Relaxed surfaces of LiGaSn (F-43m)

Miller indices refer to the conventional cell with roughly a = 6.3 Å. A slab's termination, or an adsorbate's site, needn't be the most stable one. Unless it was free, the lattice is the bulk crystal's, which may come from another functional.

A (111) slab (4 Ga, 4 Li and 4 Sn atoms), relaxed in r2SCAN with the first 6 atoms held:
12
Lattice="4.4736 0 0 -2.2368 3.8742 0 0 0 27.0643" pbc="T T F"
Sn 2.237 1.291 10.793
Ga 0 0 11.706
Li 0 2.583 12.619
Sn 0 0 14.445
Ga 0 2.583 15.358
Li 2.237 1.291 16.272
Sn 0 2.583 7.181
Ga 2.237 1.291 7.931
Li 0 0 8.927
Sn 0 2.583 18.128
Ga 2.237 1.291 19.12
Li 0 0 19.911

A (111) slab (8 Ga, 8 Li and 8 Sn atoms), relaxed in r2SCAN with the first 10 atoms held:
24
Lattice="4.4736 0 0 0 7.7484 0 0 0 28.8906" pbc="T T F"
Sn 0 0 12.619
Sn 2.237 3.874 12.619
Ga 0 2.583 13.532
Ga 2.237 6.457 13.532
Li 2.237 1.291 14.445
Li 0 5.166 14.445
Sn 0 2.583 16.272
Sn 2.237 6.457 16.272
Ga 2.237 1.291 17.185
Ga 0 5.166 17.185
Li 0 7.721 7.317
Sn 2.237 1.247 8.845
Sn 0 5.183 8.8
Ga 2.237 3.87 9.714
Ga 0 7.732 9.932
Li 0 2.631 10.662
Li 2.237 6.394 10.698
Li 2.237 3.86 17.885
Li 0 0.024 18.176
Sn 2.237 1.356 19.998
Sn 0 5.297 20.04
Ga 2.237 3.927 20.612
Ga 0 0.181 20.952
Li 2.237 6.581 21.603

A (110) slab (7 Ga, 7 Li and 7 Sn atoms), relaxed in r2SCAN:
21
Lattice="4.4736 0 0 0 6.3266 0 0 0 27.7007" pbc="T T F"
Sn 0 3.314 6.843
Li 0 0.083 7.089
Ga 2.237 1.895 7.344
Ga 0 4.631 9.293
Sn 2.237 6.269 9.265
Li 2.237 3.265 9.62
Ga 2.237 1.472 11.594
Sn 0 3.078 11.605
Li 0 6.201 11.566
Li 2.237 3.061 13.85
Ga 0 4.642 13.85
Sn 2.237 6.222 13.85
Ga 2.237 1.472 16.106
Sn 0 3.078 16.096
Li 0 6.201 16.134
Li 2.237 3.265 18.081
Ga 0 4.631 18.408
Sn 2.237 6.269 18.436
Ga 2.237 1.895 20.357
Li 0 0.083 20.611
Sn 0 3.314 20.858

A (210) slab (20 Ga, 20 Li and 20 Sn atoms), relaxed in r2SCAN:
60
Lattice="6.3266 0 0 0 14.1467 0 0 0 28.4267" pbc="T T F"
Li 0.192 4.255 7.185
Sn 3.616 4.601 7.332
Ga 4.541 2.21 8.146
Sn 3.268 13.941 8.173
Sn 6.036 6.919 8.409
Li 2.875 7.399 8.386
Li 0.076 14.124 8.458
Ga 0.305 9.678 8.718
Ga 4.974 11.771 9.152
Ga 1.71 5.097 9.271
Sn 3.012 9.93 9.819
Sn 0.241 2.806 9.861
Li 3.121 3.067 10.179
Ga 1.911 0.702 10.511
Ga 4.759 7.87 10.616
Li 3.315 12.755 11.206
Li 0.07 5.76 11.326
Sn 0.171 12.793 11.286
Sn 3.289 5.71 11.436
Li 4.939 10.535 11.821
Ga 4.941 3.508 12.032
Ga 1.641 10.634 12.072
Li 0.258 1.376 12.728
Sn 3.33 1.404 12.784
Sn 0.107 8.434 12.79
Li 3.163 8.436 12.781
Ga 4.918 13.451 13.467
Ga 1.688 6.309 13.557
Li 3.361 4.175 14.15
Sn 0.101 4.208 14.224
Sn 3.264 11.353 14.202
Li 0.198 11.386 14.277
Ga 4.852 9.253 14.87
Ga 1.754 2.11 14.959
Sn 0.167 0.01 15.643
Li 0 7.126 15.646
Sn 3.271 7.127 15.637
Li 3.421 0.038 15.699
Ga 4.805 4.927 16.355
Ga 1.778 12.053 16.394
Li 1.775 5.026 16.605
Sn 0.125 9.851 16.991
Sn 3.334 2.769 17.141
Li 3.234 9.801 17.101
Li 0.152 2.806 17.221
Ga 1.596 7.691 17.811
Ga 5.075 0.712 17.916
Li 6.284 12.494 18.248
Sn 6.175 5.631 18.608
Sn 3.404 12.755 18.566
Ga 4.873 10.464 19.156
Ga 1.811 3.791 19.275
Ga 3.468 5.883 19.708
Li 3.239 1.437 19.969
Li 6.038 8.163 20.04
Sn 2.873 8.642 20.018
Sn 0.105 1.621 20.253
Ga 1.377 13.352 20.28
Sn 0.453 10.96 21.095
Li 3.356 11.306 21.241

A (331) slab (10 Ga, 10 Li and 10 Sn atoms), relaxed in r2SCAN with the first 12 atoms held:
30
Lattice="4.4736 0 0 2.2368 9.7499 0 0 0 28.0685" pbc="T T F"
Sn 4.474 4.105 11.494
Ga 2.237 2.566 11.857
Li 4.474 1.026 12.22
Sn 2.237 7.697 12.946
Ga 4.474 6.158 13.309
Li 2.237 4.618 13.671
Sn 2.237 1.539 14.397
Ga 0 0 14.76
Li 4.474 8.21 15.123
Sn 4.474 5.132 15.848
Ga 2.237 3.592 16.211
Li 4.474 2.053 16.574
Sn 4.47 3.108 7.068
Li 4.472 0.174 7.97
Ga 2.233 2.011 7.975
Sn 2.238 6.926 8.254
Ga 4.475 5.356 8.564
Li 2.237 4.27 9.579
Sn 2.237 0.411 10.146
Ga 2.237 8.601 10.404
Li 4.473 7.008 10.662
Sn 2.236 8.836 17.338
Li 2.236 5.913 17.559
Ga 4.472 7.275 17.709
Sn 2.233 2.434 18.769
Ga 4.469 0.915 19.335
Ga 2.232 4.905 20.048
Li 4.47 9.234 20.122
Li 4.469 3.399 20.328
Sn 4.469 6.36 20.321

A (100) slab (10 Ga, 10 Li and 10 Sn atoms), relaxed in r2SCAN with the first 12 atoms held:
30
Lattice="4.4736 0 0 0 8.9471 0 0 0 28.5148" pbc="T T F"
Ga 2.237 0 11.885
Ga 2.237 4.474 11.885
Li 0 0 13.467
Sn 2.237 2.237 13.467
Li 0 4.474 13.467
Sn 2.237 6.71 13.467
Ga 0 2.237 15.048
Ga 0 6.71 15.048
Sn 0 0 16.63
Li 2.237 2.237 16.63
Sn 0 4.474 16.63
Li 2.237 6.71 16.63
Li 0 4.443 6.661
Li 0 0.009 7.096
Sn 2.237 2.589 7.131
Sn 2.237 6.294 7.14
Ga 0 2.302 8.693
Ga 0 6.628 8.682
Li 2.237 2.237 10.202
Li 2.237 6.701 10.201
Sn 0 4.467 10.349
Sn 0 8.935 10.252
Ga 2.237 8.931 18.307
Li 0 2.391 18.447
Ga 2.237 4.385 18.362
Sn 2.237 6.704 19.909
Sn 2.237 2.131 20.074
Li 0 8.781 20.249
Ga 0 5.345 20.496
Ga 0 2.969 21.388

A (311) slab (8 Ga, 8 Li and 8 Sn atoms), relaxed in r2SCAN with the first 10 atoms held:
24
Lattice="4.4736 0 0 -2.2368 7.4186 0 0 0 29.0634" pbc="T T F"
Li 0 4.046 11.909
Ga 0 1.349 12.386
Sn 2.237 6.07 12.863
Li 2.237 0.674 13.816
Ga 0 5.395 14.293
Sn 0 2.698 14.77
Li 2.237 4.721 15.724
Ga 2.237 2.023 16.201
Sn 0 6.744 16.678
Li 0 1.349 17.631
Sn -0.001 1.749 7.388
Li 2.236 3.628 7.789
Ga 2.235 0.632 8.482
Sn -0.001 5.242 8.995
Li 2.237 7.379 9.906
Ga 2.236 4.712 10.488
Sn 2.237 2.007 10.94
Li 0.002 4.188 17.484
Ga 2.236 5.994 18.168
Sn 2.239 3.239 18.683
Ga 0.001 3.014 20.32
Sn 2.236 7.138 20.646
Ga 0.003 5.631 20.785
Li 2.239 1.482 21.082
